Relaxed structures: HfCrP

Films of HfCrP with (001) faces were cut to different thicknesses. Each has the bulk's composition, and bare surfaces. The in-plane lattice was held at the bulk's, and all atoms relaxed.

HfCrP (Pnma), spin-polarized, relaxed in PBEsol:
{"group": "Pnma", "cell": {"a": 6.301, "b": 3.578, "c": 7.463}, "sites": [["Cr", "4c", 0.1381, 0.25, 0.442], ["Hf", "4c", 0.0333, 0.25, 0.8266], ["P", "4c", 0.2303, 0.75, 0.6332]]}

The (001) surface of HfCrP (Pnma), 3.7 Å film, spin-polarized, relaxed in PBEsol:
6
Lattice="6.3013 0 0 0 3.578 0 0 0 15.588" pbc="T T F"
Hf 0.334 0.894 6.614
P 4.662 2.683 6.678
Cr 2.384 2.683 7.6
Cr 3.917 0.894 7.988
P 1.64 0.894 8.91
Hf 5.967 2.683 8.974

The (001) surface of HfCrP (Pnma), 7.5 Å film, spin-polarized, relaxed in PBEsol:
12
Lattice="6.3013 0 0 0 3.578 0 0 0 19.3197" pbc="T T F"
Hf 0.301 0.894 6.61
P 4.639 2.683 6.719
Cr 2.379 2.683 7.517
Cr 3.92 0.894 8.14
P 1.627 0.894 8.863
Hf 6.038 2.683 9.047
Hf 2.888 2.683 10.273
P 4.778 0.894 10.456
Cr 0.769 0.894 11.18
Cr 5.529 2.683 11.802
P 1.488 2.683 12.601
Hf 3.452 0.894 12.71

The (001) surface of HfCrP (Pnma), 11.2 Å film, spin-polarized, relaxed in PBEsol:
18
Lattice="6.3013 0 0 0 3.578 0 0 0 23.0514" pbc="T T F"
Hf 0.354 0.894 6.61
P 4.712 2.683 6.726
Cr 2.452 2.683 7.524
Cr 3.967 0.894 8.128
P 1.671 0.894 8.849
Hf 6.093 2.683 9.066
Hf 2.93 2.683 10.258
P 4.843 0.894 10.489
Cr 0.843 0.894 11.117
Cr 5.458 2.683 11.935
P 1.459 2.683 12.562
Hf 3.371 0.894 12.793
Hf 0.209 0.894 13.985
P 4.63 2.683 14.202
Cr 2.334 2.683 14.924
Cr 3.849 0.894 15.528
P 1.59 0.894 16.325
Hf 5.948 2.683 16.441

The (001) surface of HfCrP (Pnma), 14.9 Å film, spin-polarized, relaxed in PBEsol:
24
Lattice="6.3013 0 0 0 3.578 0 0 0 26.7831" pbc="T T F"
Hf 0.325 0.894 6.608
P 4.685 2.683 6.731
Cr 2.419 2.683 7.522
Cr 3.938 0.894 8.13
P 1.643 0.894 8.847
Hf 6.063 2.683 9.069
Hf 2.908 2.683 10.254
P 4.816 0.894 10.501
Cr 0.819 0.894 11.111
Cr 5.422 2.683 11.941
P 1.432 2.683 12.541
Hf 3.338 0.894 12.808
Hf 0.188 0.894 13.975
P 4.583 2.683 14.242
Cr 2.271 2.683 14.842
Cr 3.97 0.894 15.672
P 1.665 0.894 16.282
Hf 6.058 2.683 16.53
Hf 2.912 2.683 17.714
P 4.794 0.894 17.936
Cr 0.787 0.894 18.653
Cr 5.57 2.683 19.262
P 1.534 2.683 20.052
Hf 3.476 0.894 20.176
